Relaxed crystal structures

YBi2O4Cl (P4/mmm), relaxed in r2SCAN+rVV10:
{"group": "P4/mmm", "cell": {"a": 3.848, "c": 8.874}, "sites": [["Y", "1a", 0, 0, 0], ["Bi", "2h", 0.5, 0.5, 0.2802], ["O", "4i", 0, 0.5, 0.1552], ["Cl", "1b", 0, 0, 0.5]]}

YBiO3 (P4/nmm), relaxed in r2SCAN+rVV10:
{"group": "P4/nmm", "origin": 2, "cell": {"a": 3.859, "c": 10.395}, "sites": [["Y", "2c", 0.25, 0.25, 0.1098], ["Bi", "2c", 0.25, 0.25, 0.6369], ["O", "2a", 0.75, 0.25, 0], ["O", "4f", 0.75, 0.25, 0.2689]]}

LaBiO4 (C2/c), relaxed in r2SCAN+rVV10:
{"group": "C2/c", "cell": {"a": 11.961, "b": 5.393, "c": 5.7, "beta": 110.29}, "sites": [["La", "4e", 0, 0.2347, 0.25], ["Bi", "4c", 0.25, 0.25, 0], ["O", "8f", 0.1628, 0.044, 0.6563], ["O", "8f", 0.0992, 0.4198, 0.9836]]}

LaBiO4 (Cmc21), relaxed in r2SCAN:
{"group": "Cmc2_1", "cell": {"a": 4.134, "b": 15.366, "c": 5.675}, "sites": [["La", "4a", 0, 0.8222, 0.45], ["Bi", "4a", 0, 0.4142, -0.0033], ["O", "4a", 0, 0.3277, 0.7191], ["O", "4a", 0, 0.3017, 0.211], ["O", "4a", 0, 0.4621, 0.3581], ["O", "4a", 0, 0.9024, 0.0385]]}

LuBiO4 (Cmmm), relaxed in r2SCAN:
{"group": "Cmmm", "cell": {"a": 6.898, "b": 7.179, "c": 3.364}, "sites": [["Bi", "2a", 0, 0, 0], ["Lu", "2c", 0.5, 0, 0.5], ["O", "4g", 0.2979, 0, 0], ["O", "4j", 0, 0.189, 0.5]]}

BiScO4 (P-421m), relaxed in r2SCAN+rVV10:
{"group": "P-42_1m", "cell": {"a": 4.839, "c": 6.576}, "sites": [["Bi", "2c", 0, 0.5, 0.131], ["Sc", "2c", 0, 0.5, 0.6179], ["O", "4e", 0.3082, 0.8082, 0.1225], ["O", "4e", 0.3049, 0.8049, 0.6286]]}
